Relaxed surfaces of C3Zr2Sc2F2K (R-3m)

Miller indices refer to the conventional cell with roughly a = 3.4 Å, c = 41.8 Å. A slab's termination, or an adsorbate's site, needn't be the most stable one. Unless it was free, the lattice is the bulk crystal's, which may come from another functional.

A (0001) slab (6 C, 4 F, 2 K, 4 Sc and 4 Zr atoms), relaxed in r2SCAN+rVV10 with the first 10 atoms held:
20
Lattice="3.3388 0 0 0 5.7831 0 0 0 29.856" pbc="T T F"
C 0 0 12.138
C 1.669 2.892 12.138
Zr 0 1.928 13.609
Zr 1.669 4.819 13.609
C 1.669 0.964 14.928
C 0 3.855 14.928
Zr 0 0 16.247
Zr 1.669 2.892 16.247
C 0 1.928 17.718
C 1.669 4.819 17.718
K 0 0.077 7.806
F 1.669 4.916 9.608
F 0 1.862 9.693
Sc 1.669 0.974 11.026
Sc 0 3.843 11.009
Sc 1.669 0.953 18.83
Sc 0 3.868 18.847
F 0 0.065 20.163
F 1.669 2.795 20.248
K 0 1.851 22.05

A (1 0 -1 10) slab (15 C, 10 F, 5 K, 10 Sc and 10 Zr atoms), relaxed in r2SCAN+rVV10:
50
Lattice="3.3388 0 0 0 17.2416 0 0 0 25.6388" pbc="T T F"
K 0.081 11.072 6.984
Sc 0.08 15.239 7.516
C 1.75 2.636 8.05
C 1.75 16.509 7.973
Zr 0.08 1.109 8.112
C 1.75 5.989 8.076
Zr 0.08 4.336 8.151
Sc 0.08 7.46 8.201
F 1.75 9.289 8.164
F 0.08 13.308 8.22
K 1.75 12.947 10.093
Sc 1.75 16.684 10.201
C 0.08 0.902 10.353
Zr 1.75 2.679 10.409
C 0.08 4.292 10.377
Zr 1.75 5.95 10.436
C 0.08 7.69 10.385
Sc 1.75 9.141 10.506
F 0.08 15.06 10.516
F 0.08 10.94 10.598
Sc 0.08 1.105 12.627
C 1.75 2.538 12.745
Zr 0.08 4.29 12.733
C 1.75 5.925 12.746
Zr 0.08 7.558 12.763
C 1.75 9.315 12.755
F 1.75 16.583 12.751
Sc 0.08 10.735 12.884
F 1.75 12.59 12.937
K 0.081 14.601 12.907
F 0.081 0.964 14.929
Sc 1.75 2.722 14.992
C 0.08 4.166 15.109
Zr 1.749 5.894 15.061
C 0.08 7.544 15.123
Zr 1.75 9.146 15.099
C 0.08 10.911 15.157
Sc 1.75 12.327 15.291
F 0.08 14.1 15.367
K 1.751 16.351 15.581
F 1.749 2.56 17.322
Sc 0.078 4.378 17.296
C 1.749 5.847 17.423
Zr 0.08 7.489 17.354
Zr 0.08 10.705 17.413
C 1.75 9.185 17.468
C 1.75 12.532 17.51
F 0.081 15.926 17.463
Sc 0.08 13.847 17.642
K 0.079 0.921 18.701

A (10-17) slab (24 C, 16 F, 8 K, 16 Sc and 16 Zr atoms), relaxed in r2SCAN+rVV10 with the first 28 atoms held:
80
Lattice="3.3388 0 0 0 31.6161 0 0 0 26.0198" pbc="T T F"
C 1.669 7.526 11.289
C 0 23.334 11.289
Zr 0 9.267 11.533
Zr 1.669 25.075 11.533
C 1.669 10.872 11.842
C 0 26.68 11.842
Zr 0 12.476 12.15
Zr 1.669 28.284 12.15
C 1.669 14.217 12.394
C 0 30.025 12.394
Sc 0 15.589 12.813
Sc 1.669 31.397 12.813
F 0 1.621 13.01
F 1.669 17.429 13.01
K 1.669 3.585 13.149
K 0 19.393 13.149
F 0 5.548 13.288
F 1.669 21.356 13.288
Sc 1.669 7.388 13.486
Sc 0 23.196 13.486
C 0 8.76 13.904
C 1.669 24.568 13.904
Zr 1.669 10.501 14.148
Zr 0 26.31 14.148
C 0 12.106 14.457
C 1.669 27.914 14.457
Zr 1.669 13.71 14.765
Zr 0 29.518 14.765
K 0 17.62 6.417
K 1.669 29.951 7.15
F 0 3.647 7.909
F 1.669 19.261 7.889
Sc 1.669 5.039 8.384
Sc 0 20.836 8.393
F 0 31.348 8.398
C 0 6.405 8.725
C 1.669 22.16 8.716
Zr 1.669 8.09 9.054
Zr 0 23.888 9.058
C 1.669 25.432 9.237
C 0 9.642 9.251
Zr 1.669 11.281 9.63
Zr 0 27.075 9.638
K 0 1.935 9.685
C 0 12.92 9.839
C 1.669 28.727 9.777
K 1.669 17.971 10.146
Sc 1.669 14.351 10.189
Sc 0 30.194 10.181
F 1.669 4.365 10.494
F 0 20.139 10.53
F 0 16.138 10.633
F 1.669 0.333 10.696
Sc 0 6.141 10.907
Sc 1.669 21.959 10.92
C 0 15.434 15.061
C 1.669 31.231 15.071
Sc 0 1.02 15.404
Sc 1.669 16.815 15.406
F 1.669 2.724 15.681
F 1.669 6.921 15.799
F 0 18.635 15.755
F 0 22.703 15.842
Sc 0 8.636 16.088
Sc 1.669 24.453 16.086
K 1.669 20.818 16.217
K 0 5.02 16.309
C 1.669 10.068 16.457
C 0 25.87 16.462
Zr 0 11.698 16.672
Zr 1.669 27.502 16.669
C 1.669 13.34 17.059
C 0 29.147 17.061
Zr 0 14.887 17.269
Zr 1.669 30.672 17.261
C 0 0.812 17.621
C 1.669 16.6 17.594
Sc 0 17.964 17.913
Sc 1.669 2.096 17.967
F 1.669 19.424 18.233

A (10-17) slab (12 C, 8 F, 4 K, 8 Sc and 8 Zr atoms), relaxed in r2SCAN+rVV10 with the first 15 atoms held:
40
Lattice="3.3388 0 0 -1.6694 15.8081 0 0 0 25.8805" pbc="T T F"
C 1.669 9.994 11.15
Zr 0 11.736 11.394
C 1.669 13.34 11.702
Zr 0 14.944 12.011
C 0 0.878 12.255
Sc 1.669 2.249 12.673
F 0 4.09 12.871
K 1.669 6.053 13.01
F 0 8.016 13.149
Sc 1.669 9.857 13.346
C 0 11.228 13.765
Zr 1.669 12.97 14.009
C 0 14.574 14.317
Zr 0 0.37 14.626
C 1.669 2.112 14.87
K 1.669 4.287 6.27
F 0 5.931 7.73
Sc 1.669 7.501 8.253
C 0 8.823 8.574
Zr 1.669 10.555 8.919
C 0 12.094 9.099
Zr 1.669 13.745 9.492
C 0 15.381 9.698
Sc 0 1.008 10.048
K 0 4.627 9.991
F 1.669 6.799 10.384
F 1.669 2.797 10.481
Sc 0 8.621 10.778
Sc 0 3.487 15.23
F 1.669 5.314 15.59
F 1.669 9.374 15.712
Sc 0 11.123 15.95
K 0 7.492 16.058
C 1.669 12.542 16.328
Zr 0 14.18 16.531
C 0 0.019 16.91
Zr 1.669 1.569 17.103
C 0 3.278 17.421
Sc 1.669 4.641 17.741
F 0 6.1 18.073

A (10-14) slab (12 C, 8 F, 4 K, 8 Sc and 8 Zr atoms), relaxed in r2SCAN+rVV10:
40
Lattice="3.3388 0 0 0 14.8067 0 0 0 28.5514" pbc="T T F"
F 0 8.987 7.946
K 0 6.489 8.422
Sc 1.669 10.369 8.543
C 0 11.724 9.016
Zr 1.669 13.343 9.63
C 0 0.046 10.116
F 1.669 9.624 10.543
Zr 1.669 1.577 10.777
Sc 0 11.128 11.139
C 0 3.171 11.272
C 1.669 12.458 11.714
Sc 1.669 4.509 11.891
Zr 0 14.07 12.333
K 1.669 8.094 12.565
F 0 6.175 12.691
C 1.669 0.785 12.877
F 0 10.113 13.25
Zr 0 2.306 13.483
Sc 1.669 11.829 13.884
C 1.669 3.928 14.058
C 0 13.137 14.494
Sc 0 5.237 14.667
Zr 1.669 14.76 15.069
F 1.669 6.953 15.302
C 0 1.473 15.674
F 1.669 10.89 15.86
K 0 8.972 15.987
Zr 1.669 2.996 16.219
Sc 0 12.557 16.661
C 0 4.607 16.837
C 1.669 13.895 17.28
Sc 1.669 5.937 17.412
Zr 0 0.682 17.774
F 0 7.442 18.008
C 1.669 2.213 18.435
Zr 0 3.723 18.922
C 1.669 5.342 19.536
Sc 0 6.697 20.009
K 1.669 10.577 20.13
F 1.669 8.078 20.606

A (10-14) slab (18 C, 12 F, 6 K, 12 Sc and 12 Zr atoms), relaxed in r2SCAN+rVV10:
60
Lattice="3.3388 0 0 0 14.8067 0 0 0 34.135" pbc="T T F"
F 0 9.095 7.859
K 0 6.587 8.354
Sc 1.669 10.467 8.482
C 0 11.805 8.992
Zr 1.669 13.413 9.633
C 0 0.088 10.143
F 1.669 9.703 10.467
Zr 1.669 1.617 10.809
Sc 0 11.186 11.096
C 0 3.197 11.299
C 1.669 12.497 11.721
Sc 1.669 4.536 11.904
K 1.669 8.067 12.318
Zr 0 14.112 12.356
F 0 6.236 12.729
C 1.669 0.818 12.895
F 0 10.109 13.221
Zr 0 2.344 13.522
Sc 1.669 11.858 13.856
C 1.669 3.965 14.064
C 0 13.127 14.51
Sc 0 5.27 14.682
Zr 1.669 14.801 15.112
F 1.669 6.992 15.278
K 0 8.894 15.529
C 0 1.517 15.675
F 1.669 10.797 16.141
Zr 1.669 3.053 16.275
Sc 0 12.566 16.674
C 0 4.713 16.847
C 1.669 13.858 17.288
Sc 1.669 6.005 17.461
Zr 0 0.712 17.86
F 0 7.774 17.994
C 1.669 2.248 18.46
K 1.669 9.677 18.606
F 0 11.579 18.857
Zr 0 3.77 19.023
Sc 1.669 13.301 19.453
C 1.669 5.444 19.625
C 0 14.607 20.071
Sc 0 6.713 20.279
Zr 1.669 1.421 20.613
F 1.669 8.462 20.914
C 0 2.947 21.24
F 1.669 12.335 21.406
Zr 1.669 4.459 21.779
K 0 10.504 21.817
Sc 0 14.036 22.231
C 0 6.075 22.414
C 1.669 0.568 22.836
Sc 1.669 7.385 23.039
Zr 0 2.147 23.326
F 0 8.868 23.668
C 1.669 3.676 23.992
Zr 0 5.158 24.502
C 1.669 6.766 25.143
Sc 0 8.104 25.653
K 1.669 11.984 25.781
F 1.669 9.476 26.276
